Relaxed point defects in ZnZr6N4 (Cmcm)

Each is one defect in a periodic cell, named by the atoms that it adds and removes. Nearby atoms may have rearranged, and its site needn't be the most stable one. Unless it was free, the lattice is the bulk crystal's, which may come from another functional.

One interstitial Pd atom (N40PdZn10Zr60), relaxed in r2SCAN with the lattice free:
111
Lattice="-8.2927 -5.5536 0.0266 16.5866 -0.0016 -0.0618 33.1092 0.0098 17.1316" pbc="T T T"
Zr -1.72 -5.552 0.022
Zr 1.604 -5.55 0.019
Zr 4.883 -5.507 0.048
Zr 8.24 -5.519 0.003
N 9.909 -3.989 0.638
N -3.376 -3.997 0.671
N -0.067 -3.998 0.71
N 3.235 -3.975 0.689
N 6.574 -3.969 0.7
Zr 11.559 -2.458 1.347
Zr 4.912 -2.451 1.375
Zr 8.243 -2.451 1.365
Zr 1.597 -2.445 1.391
Zr 14.868 -2.443 1.35
N 16.525 -1.012 2.031
N 3.261 -1.011 2.069
N 6.578 -1.021 2.072
N 9.9 -1.021 2.061
N 13.216 -1.021 2.056
Zr 9.9 -5.116 2.539
Zr 13.22 -5.121 2.52
Zr -0.055 -5.125 2.591
Zr 3.258 -5.118 2.578
Zr 6.582 -5.112 2.57
Zn 14.88 -3.762 4.249
Zn 18.196 -3.763 4.237
Zr 16.539 -1.627 4.244
Zr 19.856 -1.627 4.226
Zn 4.921 -3.764 4.295
Zn 8.249 -3.768 4.274
Zn 11.569 -3.766 4.253
Zr 6.587 -1.64 4.278
Zr 9.907 -1.635 4.27
Zr 13.222 -1.628 4.262
Zr 6.592 -5.12 6.003
Zr 9.909 -5.118 5.981
Zr 13.233 -5.123 5.968
Zr 16.548 -5.129 5.954
Zr 19.859 -5.125 5.961
N 19.863 -1.03 6.43
N 23.178 -1.031 6.422
N 26.5 -1.02 6.421
N 13.231 -1.013 6.487
N 16.551 -1.017 6.46
Zr 18.205 -2.451 7.142
Zr 21.521 -2.465 7.145
Zr 24.843 -2.456 7.119
Zr 11.577 -2.453 7.165
Zr 14.895 -2.453 7.157
N 16.559 -4.001 7.846
N 23.171 -3.994 7.84
N 9.918 -3.98 7.854
N 13.253 -3.987 7.862
N 19.869 -4 7.862
Zr 8.237 -5.525 8.547
Zr 11.607 -5.514 8.489
Zr 21.534 -5.547 8.541
Zr 23.19 0.001 8.492
Zr 26.51 0.003 8.5
N 18.22 -1.499 9.137
N 21.526 -1.539 9.162
N 24.831 -1.535 9.156
N 28.18 -1.518 9.164
N 31.499 -1.52 9.171
Zr 29.845 -3.071 9.828
Zr 26.507 -3.018 9.826
Zr 16.558 -3.094 9.886
Zr 19.84 -3.075 9.914
Zr 23.173 -3.086 9.879
N 28.239 -4.411 10.533
N 18.214 -4.559 10.603
N 14.889 -4.545 10.569
N 21.525 -4.518 10.618
N 24.827 -4.469 10.569
Zr 34.896 -0.226 10.854
Zr 21.5 -0.438 11.051
Zr 24.846 -0.443 11.054
Zr 28.191 -0.428 11.097
Zr 31.505 -0.426 11.112
Zn 33.807 -1.864 12.189
Zr 31.374 -4.132 12.723
Zn 36.332 -1.737 12.728
Zr 34.781 -4.068 12.836
Zr 21.462 -3.855 12.842
Zr 24.814 -3.876 12.825
Zr 28.141 -3.893 12.819
Zn 23.155 -1.723 12.838
Pd 29.781 -1.766 12.891
Zn 26.469 -1.728 12.857
Zn 32.215 -1.975 13.553
Zr 34.665 -0.415 14.524
Zr 38 -0.426 14.537
Zr 28.102 -0.393 14.618
Zr 41.349 -0.42 14.564
Zr 31.295 -0.159 14.765
N 31.38 -4.565 15.076
N 28.078 -4.507 15.061
N 34.706 -4.518 15.084
N 24.789 -4.446 15.104
N 37.936 -4.385 15.078
Zr 26.441 -3.07 15.787
Zr 29.776 -3.069 15.77
Zr 33.044 -3.092 15.811
Zr 36.336 -3.046 15.778
Zr 39.683 -2.997 15.793
N 44.673 -1.519 16.444
N 34.68 -1.501 16.458
N 38.009 -1.498 16.463
N 41.359 -1.518 16.458
N 31.371 -1.47 16.553
Zr 28.067 -5.528 17.142
